Relaxed structures: Ccce AuSn4(001) on P6/mmm SrAg5(0001)

3 cells of AuSn4(001) on 4 of SrAg5(0001), with [3-10] along [11-20]; the film is strained by +0.7% and −3.5% in the plane and +1.6% along its normal. The learned potential PET-MAD placed the film on the substrate, for up to three pairs of terminations. DFT then relaxed up to 6 Å on each side of the interface, with the rest of the substrate held and the rest of the film rigid, and the same atoms of each slab alone.

The interface (60 Ag, 12 Au, 48 Sn and 12 Sr atoms), relaxed in r2SCAN+rVV10:
132
Lattice="11.3937 0 0 -5.6969 9.8673 0 0 0 38.4" pbc="T T F"
Ag 2.848 1.652 6.584
Ag 8.545 1.652 6.584
Ag -0.002 3.29 6.581
Ag 5.694 3.29 6.581
Ag 0 6.586 6.584
Ag 5.697 6.586 6.584
Ag -2.851 8.224 6.581
Ag 2.846 8.224 6.581
Sr 0.002 0.004 6.82
Sr 5.699 0.004 6.82
Sr -2.847 4.938 6.82
Sr 2.85 4.938 6.82
Ag -1.425 2.467 8.893
Ag 1.424 2.467 8.893
Ag 4.272 2.467 8.893
Ag 7.121 2.467 8.893
Ag -0.003 4.931 8.892
Ag 5.694 4.931 8.892
Ag -4.273 7.4 8.893
Ag -1.424 7.401 8.893
Ag 1.424 7.4 8.893
Ag 4.273 7.401 8.893
Ag -2.851 9.865 8.892
Ag 2.846 9.865 8.892
Sr 0 0 11.176
Sr 5.697 0 11.176
Ag 2.848 1.645 11.176
Ag 8.545 1.645 11.176
Ag 0 3.289 11.176
Ag 5.697 3.289 11.176
Sr -2.848 4.934 11.176
Sr 2.848 4.934 11.176
Ag 0 6.578 11.176
Ag 5.697 6.578 11.176
Ag -2.848 8.223 11.176
Ag 2.848 8.223 11.176
Ag 2.835 0.007 13.421
Ag -1.41 2.46 13.42
Ag 1.426 2.472 13.429
Ag 5.683 4.931 13.41
Ag -1.421 7.384 13.432
Ag 1.427 7.4 13.434
Ag 4.268 2.48 13.502
Ag 7.138 2.484 13.456
Ag 0.008 4.932 13.502
Ag 4.251 7.386 13.46
Ag 7.108 7.384 13.486
Ag 2.849 9.858 13.493
Sr 5.731 0.125 15.563
Ag 2.731 1.595 15.732
Ag 8.647 1.7 15.726
Ag 0.005 3.14 15.735
Ag 5.784 3.429 15.737
Ag 5.557 6.429 15.729
Ag 0.053 6.71 15.741
Ag -2.758 8.282 15.671
Sr 5.648 9.754 15.662
Sr 2.796 4.847 15.769
Ag 2.776 8.131 15.787
Sr -2.772 4.986 15.907
Ag 6.988 7.47 17.746
Ag 4.262 2.496 17.885
Ag 7.241 2.501 17.927
Ag 0.129 4.864 17.861
Ag -1.487 7.344 17.976
Ag -2.821 9.854 18.046
Ag 2.869 9.865 18.015
Ag -1.315 2.427 18.135
Ag 4.179 7.303 18.144
Ag 1.472 2.41 18.2
Ag 1.381 7.43 18.241
Ag 5.743 4.962 18.262
Sn 5.651 0.031 18.901
Sn 2.837 4.842 19.242
Sn 5.742 9.692 19.204
Sn -3.372 7.141 20.184
Sn 5.842 2.823 20.299
Sn -0.5 5.926 20.271
Sn 8.826 1.89 20.669
Au 0.269 2.035 20.834
Sn 3.158 8.718 20.797
Au 0.317 8.442 21.114
Au 6.184 5.407 21.229
Sn 2.998 2.287 21.345
Sn 3.45 5.779 21.967
Sn -2.319 9.095 22.091
Sn -2.507 4.734 22.183
Sn 0.071 0.307 23.025
Sn 6.513 0.484 23.046
Sn 0.57 3.743 23.024
Sn 0.25 6.681 23.226
Sn 6.323 7.308 23.207
Sn 5.832 3.387 23.276
Au 3.193 3.619 24.043
Au -2.417 6.964 24.132
Au 8.992 0.372 24.224
Sn 2.1 1.269 25.193
Sn -1.219 2.767 25.198
Sn 7.796 4.558 25.193
Sn 4.478 6.057 25.198
Sn 2.1 7.847 25.193
Sn -1.219 9.346 25.198
Sn 7.328 1.121 26.334
Sn 4.949 2.915 26.333
Sn 1.631 4.41 26.334
Sn -0.748 6.204 26.333
Sn -4.066 7.699 26.334
Sn 4.949 9.493 26.333
Au 0.44 2.015 27.418
Au 6.137 5.304 27.418
Au 0.44 8.593 27.418
Sn 3.048 1.8 28.44
Sn 9.228 2.23 28.444
Sn -2.649 5.089 28.44
Sn 3.531 5.519 28.444
Sn 3.048 8.379 28.44
Sn -2.166 8.808 28.444
Sn 6.238 0.501 29.75
Sn 0.541 3.79 29.75
Sn 6.238 7.079 29.75
Sn 0.349 0.245 29.752
Sn 6.046 3.534 29.752
Sn 0.349 6.823 29.752
Au 8.991 0.368 30.468
Au 3.294 3.657 30.468
Au -2.403 6.947 30.468
Sn 2.057 1.602 31.796
Sn -1.157 2.421 31.796
Sn 7.754 4.891 31.796
Sn 4.54 5.71 31.796
Sn 2.057 8.181 31.796
Sn -1.157 8.999 31.796

The strained slab of Ccce AuSn4(001) alone (12 Au and 48 Sn atoms), relaxed in r2SCAN+rVV10:
60
Lattice="11.3937 0 0 -5.6969 9.8673 0 0 0 25.6" pbc="T T F"
Sn 7.615 0.579 6.664
Sn -0.969 6.773 6.672
Sn -4.013 7.416 6.844
Sn 4.963 9.802 6.85
Sn 5.651 2.865 7.192
Sn 0.999 4.487 7.189
Au 0.469 8.617 8.1
Au 0.394 2.042 8.197
Au 6.246 5.316 8.196
Sn 3.193 2.03 8.718
Sn 3.448 5.336 8.72
Sn 9.032 2.126 8.833
Sn -2.394 5.234 8.838
Sn 3.267 8.419 8.914
Sn -2.332 8.812 8.909
Sn 0.219 0.17 10.189
Sn 6.407 0.553 10.161
Sn 0.221 6.814 10.161
Sn 6.412 7.191 10.187
Sn 5.947 3.42 10.273
Sn 0.683 3.946 10.27
Au 9.013 0.394 11.209
Au 3.316 3.687 11.151
Au -2.382 6.983 11.21
Sn 2.126 1.294 12.261
Sn -1.193 2.792 12.266
Sn 7.823 4.583 12.261
Sn 4.504 6.081 12.266
Sn 2.126 7.872 12.261
Sn -1.193 9.37 12.266
Sn 7.354 1.146 13.402
Sn 4.975 2.94 13.401
Sn 1.657 4.435 13.402
Sn -0.722 6.229 13.401
Sn -4.04 7.724 13.402
Sn 4.975 9.518 13.401
Au 0.466 2.04 14.486
Au 6.163 5.329 14.486
Au 0.466 8.618 14.486
Sn 3.074 1.825 15.508
Sn 9.254 2.255 15.512
Sn -2.623 5.114 15.508
Sn 3.557 5.544 15.512
Sn 3.074 8.403 15.508
Sn -2.14 8.833 15.512
Sn 0.376 0.269 16.82
Sn 6.264 0.526 16.817
Sn 6.072 3.558 16.82
Sn 0.567 3.815 16.817
Sn 0.375 6.847 16.82
Sn 6.264 7.104 16.817
Au 9.017 0.393 17.536
Au 3.32 3.682 17.536
Au -2.377 6.971 17.536
Sn 2.083 1.627 18.864
Sn -1.13 2.446 18.864
Sn 7.78 4.916 18.864
Sn 4.567 5.735 18.864
Sn 2.083 8.205 18.864
Sn -1.13 9.024 18.864

The interface (60 Ag, 12 Au, 48 Sn and 12 Sr atoms), relaxed in r2SCAN+rVV10:
132
Lattice="11.3937 0 0 -5.6969 9.8673 0 0 0 40.32" pbc="T T F"
Ag 2.843 0.004 7.43
Ag 8.54 0.004 7.43
Ag 1.418 2.469 7.429
Ag 4.268 2.471 7.428
Ag 7.115 2.469 7.429
Ag 9.965 2.471 7.428
Ag -0.006 4.938 7.43
Ag 5.691 4.938 7.43
Ag -1.43 7.403 7.429
Ag 1.419 7.405 7.428
Ag 4.267 7.403 7.429
Ag 7.116 7.405 7.428
Sr 0.004 0.002 9.563
Sr 5.7 0.002 9.563
Sr -2.845 4.936 9.563
Sr 2.852 4.936 9.563
Ag 2.849 1.65 9.683
Ag 8.546 1.65 9.683
Ag 0.004 3.293 9.684
Ag 5.701 3.293 9.684
Ag 0.001 6.583 9.683
Ag 5.698 6.583 9.683
Ag -2.845 8.226 9.684
Ag 2.852 8.226 9.684
Ag 2.848 0 11.943
Ag 8.545 0 11.943
Ag -1.424 2.467 11.943
Ag 1.424 2.467 11.943
Ag 4.273 2.467 11.943
Ag 7.121 2.467 11.943
Ag 0 4.934 11.943
Ag 5.697 4.934 11.943
Ag -4.273 7.4 11.943
Ag -1.424 7.4 11.943
Ag 1.424 7.4 11.943
Ag 4.273 7.4 11.943
Sr 2.846 4.928 13.983
Sr 5.693 9.863 13.991
Sr 5.698 0.003 14.165
Ag 2.805 1.658 14.221
Ag 8.553 1.682 14.245
Ag -0.004 3.281 14.24
Ag 5.725 3.309 14.235
Ag -0.022 6.566 14.236
Ag 5.695 6.577 14.241
Ag -2.854 8.195 14.245
Ag 2.883 8.197 14.221
Sr -2.847 4.938 14.277
Ag 2.891 0.005 16.481
Ag 4.284 2.422 16.451
Ag 1.395 2.473 16.5
Ag 7.123 2.475 16.53
Ag -0.076 4.915 16.545
Ag -1.432 7.389 16.528
Ag 1.408 7.449 16.465
Ag 4.299 7.395 16.5
Ag 2.806 9.863 16.469
Ag -1.45 2.539 16.574
Ag 5.77 4.95 16.555
Ag 7.141 7.328 16.564
Sr 0.003 0.001 18.005
Sr 2.843 4.939 17.981
Sr -0.008 9.856 18.585
Ag 5.614 3.257 18.748
Ag 0.064 6.59 18.749
Ag 8.537 1.58 18.793
Ag -2.858 8.265 18.793
Ag 2.775 1.712 18.856
Ag 2.936 8.185 18.857
Ag 0.142 3.205 19.06
Ag 5.54 6.643 19.059
Sr 8.537 4.92 19.237
Sn 10.246 1.029 20.902
Sn 4.373 4.391 20.912
Sn 1.276 5.413 20.908
Sn -4.593 8.774 20.898
Sn 6.839 2.173 20.985
Sn -1.174 7.653 20.984
Au -0.037 3.282 22.063
Au 5.684 6.53 22.062
Au -0.021 9.847 22.128
Sn 2.94 0.072 22.902
Sn 8.656 3.408 22.94
Sn -3.004 6.416 22.933
Sn 2.71 9.743 22.906
Sn 2.698 3.071 22.973
Sn 2.949 6.743 22.965
Sn -0.211 1.437 24.208
Sn 5.46 4.718 24.212
Sn 0.187 5.1 24.213
Sn -0.218 8.013 24.248
Sn 5.858 8.379 24.207
Sn 5.865 1.807 24.25
Au 8.528 1.616 25.199
Au 2.824 4.913 25.205
Au -2.88 8.207 25.198
Sn 4.013 0.726 26.309
Sn 1.635 2.517 26.304
Sn -1.684 4.016 26.309
Sn 7.332 5.806 26.304
Sn 4.013 7.304 26.309
Sn 1.635 9.095 26.304
Sn 10.181 0.874 27.444
Sn 6.863 2.369 27.445
Sn 4.484 4.163 27.444
Sn 1.166 5.658 27.445
Sn -1.213 7.452 27.444
Sn -4.531 8.947 27.445
Au -0.025 3.263 28.529
Au 5.672 6.552 28.529
Au -0.025 9.841 28.529
Sn 3.066 0.189 29.555
Sn 2.583 3.048 29.551
Sn 8.763 3.478 29.555
Sn -3.114 6.337 29.551
Sn 3.066 6.767 29.555
Sn 2.583 9.627 29.551
Sn -0.116 1.492 30.863
Sn 5.773 1.749 30.861
Sn 5.581 4.782 30.863
Sn 0.076 5.038 30.861
Sn -0.116 8.071 30.863
Sn 5.773 8.327 30.861
Au 8.526 1.616 31.579
Au 2.829 4.905 31.579
Au -2.868 8.194 31.579
Sn 4.076 0.38 32.907
Sn 1.592 2.85 32.907
Sn -1.621 3.669 32.907
Sn 7.289 6.139 32.907
Sn 4.076 6.958 32.907
Sn 1.592 9.429 32.907
